Relaxed structures: P6/mmm AlB2(10-11) on Pa-3 CuS2(100)

8 cells of AlB2(10-11) on 3 of CuS2(100), with [1-210] along [010]; the film is strained by +3.7% and −3.6% in the plane and −0.6% along its normal. The learned potential PET-MAD placed the film on the substrate, for up to three pairs of terminations. DFT then relaxed up to 6 Å on each side of the interface, with the rest of the substrate held and the rest of the film rigid, and the same atoms of each slab alone.

The interface (48 Al, 96 B, 24 Cu and 48 S atoms), relaxed in r2SCAN+rVV10:
216
Lattice="5.7607 0 0 0 17.2821 0 0 0 35.84" pbc="T T F"
S 5.145 0.732 6.731
S 3.494 3.613 6.732
S 5.145 6.493 6.731
S 3.494 9.374 6.732
S 5.145 12.254 6.731
S 3.494 15.134 6.732
Cu 2.983 0.067 7.526
Cu 5.649 2.946 7.525
Cu 2.983 5.828 7.526
Cu 5.649 8.707 7.525
Cu 2.983 11.588 7.526
Cu 5.649 14.468 7.525
S 2.281 2.369 7.798
S 0.596 5.249 7.799
S 2.281 8.13 7.798
S 0.596 11.009 7.799
S 2.281 13.89 7.798
S 0.596 16.77 7.799
S 5.156 2.273 9.706
S 3.484 5.155 9.706
S 5.156 8.034 9.706
S 3.484 10.916 9.706
S 5.156 13.795 9.706
S 3.484 16.676 9.706
Cu 2.853 2.876 10.207
Cu 0.025 5.757 10.207
Cu 2.853 8.636 10.207
Cu 0.025 11.518 10.207
Cu 2.853 14.397 10.207
Cu 0.025 17.279 10.207
S 2.293 0.591 10.831
S 0.588 3.469 10.83
S 2.293 6.351 10.831
S 0.588 9.23 10.83
S 2.293 12.112 10.831
S 0.588 14.991 10.83
S 5.211 6.32 12.505
S 5.18 0.518 12.573
S 3.464 3.468 12.582
S 3.487 9.284 12.572
S 5.155 12.153 12.704
S 3.49 14.948 12.654
Cu 2.908 5.798 13.023
Cu 2.832 11.573 13.031
Cu 0.081 14.383 13.043
Cu 2.87 17.224 12.982
Cu 0.057 8.657 13.096
Cu 5.726 2.901 13.158
S 2.234 2.246 13.644
S 0.663 5.149 13.682
S 2.366 8.047 13.749
S 0.67 16.621 13.71
S 0.642 10.917 13.76
S 2.277 13.764 13.777
Cu 3.316 1.126 15.187
S 5.251 8.024 15.31
S 5.243 2.314 15.482
Cu 5.381 5.783 15.548
Cu 0.154 0.114 15.785
Cu 3.073 8.581 15.93
S 3.302 4.751 16.002
Cu 0.273 11.234 16.007
S 3.831 16.385 15.967
S 5.141 13.386 16.473
S 0.776 9.029 16.62
S 2.36 12.067 16.6
S 3.882 10.635 16.899
Cu 2.998 14.373 16.923
S 2.741 6.53 17.002
S 0.732 14.882 17.012
Al 4.585 3.348 17.364
S 1.625 0.884 17.546
S 0.224 5.193 17.681
Al 3.605 17.162 18.07
B 3.001 6.675 18.838
B 4.406 10.728 18.823
B 4.477 1.888 18.926
B 1.61 2.147 18.938
B 0.102 6.599 18.948
Al 0.171 8.933 18.924
Al 1.782 13.047 18.928
Al 4.606 13.269 18.945
B 0.353 15.074 18.872
B 3.145 15.03 18.961
B 1.598 10.634 19.095
Al 1.688 4.389 19.205
Al 2.994 8.945 19.211
Al 0.213 0.198 19.272
B 0.153 2.605 19.539
B 3.078 2.651 19.52
B 4.445 7.137 19.535
B 0.144 11.347 19.463
B 4.611 15.631 19.504
B 1.55 7.095 19.566
B 1.726 15.652 19.614
B 3.033 11.28 19.653
B 0.172 3.781 20.868
B 3.088 3.81 20.862
B 1.589 8.153 20.936
B 4.471 8.183 20.918
B 0.154 12.47 20.862
B 3.061 12.488 20.891
B 4.563 16.727 20.923
B 1.673 16.778 20.904
Al 3.068 6.174 21.034
Al 4.48 1.934 21.11
Al 0.132 6.217 21.117
Al 1.654 1.881 21.155
Al 1.581 10.597 21.248
Al 4.491 10.594 21.173
Al 0.251 14.864 21.161
Al 3.124 14.93 21.158
B 1.626 4.37 21.532
B 4.508 4.408 21.528
B 1.609 13.024 21.537
B 4.498 13.072 21.531
B 0.215 0.054 21.588
B 3.114 0.054 21.557
B 0.153 8.739 21.568
B 3.036 8.732 21.58
B 1.629 5.548 22.832
B 0.191 1.225 22.862
B 3.085 1.214 22.867
B 4.503 5.545 22.863
B 0.176 9.868 22.882
B 3.062 9.872 22.876
B 1.624 14.168 22.874
B 4.51 14.196 22.863
Al 0.183 3.671 23.156
Al 3.074 3.678 23.165
Al 1.618 7.969 23.172
Al 4.494 7.973 23.169
Al 0.172 12.316 23.18
Al 3.06 12.329 23.186
Al 1.652 16.641 23.183
Al 4.522 16.629 23.183
B 1.627 1.83 23.503
B 4.508 1.83 23.503
B 0.187 6.151 23.503
B 3.067 6.151 23.503
B 1.627 10.471 23.503
B 4.508 10.471 23.503
B 0.187 14.792 23.503
B 3.067 14.792 23.503
B 1.628 2.926 24.841
B 4.508 2.926 24.841
B 0.188 7.247 24.841
B 3.068 7.247 24.841
B 1.628 11.567 24.841
B 4.508 11.567 24.841
B 0.188 15.888 24.841
B 3.068 15.888 24.841
Al 0.188 1.051 25.181
Al 3.069 1.051 25.181
Al 1.628 5.371 25.181
Al 4.509 5.371 25.181
Al 0.188 9.692 25.181
Al 3.069 9.692 25.181
Al 1.628 14.012 25.181
Al 4.509 14.012 25.181
B 0.188 3.506 25.519
B 3.068 3.506 25.519
B 1.628 7.826 25.519
B 4.509 7.826 25.519
B 0.188 12.147 25.519
B 3.068 12.147 25.519
B 1.628 16.467 25.519
B 4.509 16.467 25.519
B 1.63 0.327 26.835
B 4.51 0.327 26.835
B 0.19 4.648 26.835
B 3.07 4.648 26.835
B 1.63 8.968 26.835
B 4.51 8.968 26.835
B 0.19 13.289 26.835
B 3.07 13.289 26.835
Al 1.626 2.729 27.132
Al 4.506 2.729 27.132
Al 0.185 7.05 27.132
Al 3.066 7.05 27.132
Al 1.626 11.37 27.132
Al 4.506 11.37 27.132
Al 0.185 15.691 27.132
Al 3.066 15.691 27.132
B 0.19 0.918 27.478
B 3.07 0.918 27.478
B 1.63 5.239 27.478
B 4.51 5.239 27.478
B 0.19 9.559 27.478
B 3.07 9.559 27.478
B 1.63 13.88 27.478
B 4.51 13.88 27.478
B 0.187 2.035 28.837
B 3.068 2.035 28.837
B 1.628 6.356 28.837
B 4.508 6.356 28.837
B 0.187 10.676 28.837
B 3.068 10.676 28.837
B 1.628 14.997 28.837
B 4.508 14.997 28.837
Al 1.626 0.059 29.167
Al 4.506 0.059 29.167
Al 0.186 4.379 29.167
Al 3.066 4.379 29.167
Al 1.626 8.7 29.167
Al 4.506 8.7 29.167
Al 0.186 13.02 29.167
Al 3.066 13.02 29.167
B 1.627 2.694 29.336
B 4.508 2.694 29.336
B 0.187 7.015 29.336
B 3.067 7.015 29.336
B 1.627 11.335 29.336
B 4.508 11.335 29.336
B 0.187 15.656 29.336
B 3.067 15.656 29.336

The strained slab of P6/mmm AlB2(10-11) alone (48 Al and 96 B atoms), relaxed in r2SCAN+rVV10:
144
Lattice="5.7607 0 0 0 17.2821 0 0 0 24" pbc="T T F"
B 1.636 1.927 6.828
B 4.517 1.928 6.828
B 0.196 6.248 6.828
B 3.076 6.248 6.828
B 1.636 10.569 6.828
B 4.517 10.569 6.828
B 0.196 14.889 6.828
B 3.076 14.889 6.828
Al 0.196 0.235 6.894
Al 3.076 0.235 6.894
Al 1.636 4.556 6.894
Al 4.516 4.556 6.894
Al 0.196 8.876 6.894
Al 3.076 8.876 6.894
Al 1.636 13.197 6.894
Al 4.516 13.197 6.894
B 0.196 2.568 7.358
B 3.076 2.568 7.358
B 1.636 6.888 7.358
B 4.517 6.888 7.358
B 0.196 11.209 7.358
B 3.076 11.209 7.358
B 1.636 15.529 7.358
B 4.517 15.529 7.358
B 0.196 3.741 8.678
B 3.077 3.741 8.678
B 1.637 8.061 8.678
B 4.517 8.061 8.678
B 0.196 12.382 8.678
B 3.077 12.382 8.678
B 1.637 16.702 8.678
B 4.517 16.702 8.678
Al 1.636 1.891 9.018
Al 4.517 1.891 9.018
Al 0.196 6.211 9.018
Al 3.077 6.211 9.018
Al 1.636 10.532 9.018
Al 4.517 10.532 9.018
Al 0.196 14.852 9.018
Al 3.077 14.852 9.018
B 1.637 4.313 9.354
B 4.517 4.313 9.354
B 0.196 8.634 9.354
B 3.077 8.634 9.354
B 1.637 12.954 9.354
B 4.517 12.954 9.354
B 0.196 17.275 9.354
B 3.077 17.275 9.354
B 0.196 1.149 10.664
B 3.077 1.149 10.664
B 1.637 5.469 10.664
B 4.517 5.469 10.664
B 0.196 9.79 10.664
B 3.077 9.79 10.664
B 1.637 14.11 10.664
B 4.517 14.11 10.664
Al 0.196 3.598 10.983
Al 3.077 3.598 10.983
Al 1.636 7.919 10.983
Al 4.517 7.919 10.983
Al 0.196 12.239 10.983
Al 3.077 12.239 10.983
Al 1.636 16.56 10.983
Al 4.517 16.56 10.983
B 1.637 1.758 11.32
B 4.517 1.758 11.32
B 0.196 6.078 11.32
B 3.077 6.078 11.32
B 1.637 10.399 11.32
B 4.517 10.399 11.32
B 0.196 14.719 11.32
B 3.077 14.719 11.32
B 1.637 2.854 12.658
B 4.518 2.854 12.658
B 0.197 7.174 12.658
B 3.077 7.174 12.658
B 1.637 11.495 12.658
B 4.518 11.495 12.658
B 0.197 15.815 12.658
B 3.077 15.815 12.658
Al 0.197 0.979 12.998
Al 3.078 0.979 12.998
Al 1.638 5.299 12.998
Al 4.518 5.299 12.998
Al 0.197 9.62 12.998
Al 3.078 9.62 12.998
Al 1.638 13.94 12.998
Al 4.518 13.94 12.998
B 0.197 3.433 13.336
B 3.078 3.433 13.336
B 1.638 7.754 13.336
B 4.518 7.754 13.336
B 0.197 12.074 13.336
B 3.078 12.074 13.336
B 1.638 16.395 13.336
B 4.518 16.395 13.336
B 1.639 0.255 14.652
B 4.519 0.255 14.652
B 0.199 4.575 14.652
B 3.079 4.575 14.652
B 1.639 8.896 14.652
B 4.519 8.896 14.652
B 0.199 13.217 14.652
B 3.079 13.217 14.652
Al 1.635 2.657 14.949
Al 4.515 2.657 14.949
Al 0.195 6.977 14.949
Al 3.075 6.977 14.949
Al 1.635 11.298 14.949
Al 4.515 11.298 14.949
Al 0.195 15.619 14.949
Al 3.075 15.619 14.949
B 0.199 0.846 15.295
B 3.079 0.846 15.295
B 1.639 5.167 15.295
B 4.519 5.167 15.295
B 0.199 9.487 15.295
B 3.079 9.487 15.295
B 1.639 13.808 15.295
B 4.519 13.808 15.295
B 0.197 1.963 16.654
B 3.077 1.963 16.654
B 1.637 6.283 16.654
B 4.517 6.283 16.654
B 0.197 10.604 16.654
B 3.077 10.604 16.654
B 1.637 14.924 16.654
B 4.517 14.924 16.654
Al 0.195 4.307 16.984
Al 3.075 4.307 16.984
Al 1.635 8.628 16.984
Al 4.516 8.628 16.984
Al 0.195 12.948 16.984
Al 3.075 12.948 16.984
Al 1.635 17.269 16.984
Al 4.516 17.269 16.984
B 1.636 2.622 17.153
B 4.517 2.622 17.153
B 0.196 6.943 17.153
B 3.077 6.943 17.153
B 1.636 11.263 17.153
B 4.517 11.263 17.153
B 0.196 15.584 17.153
B 3.077 15.584 17.153
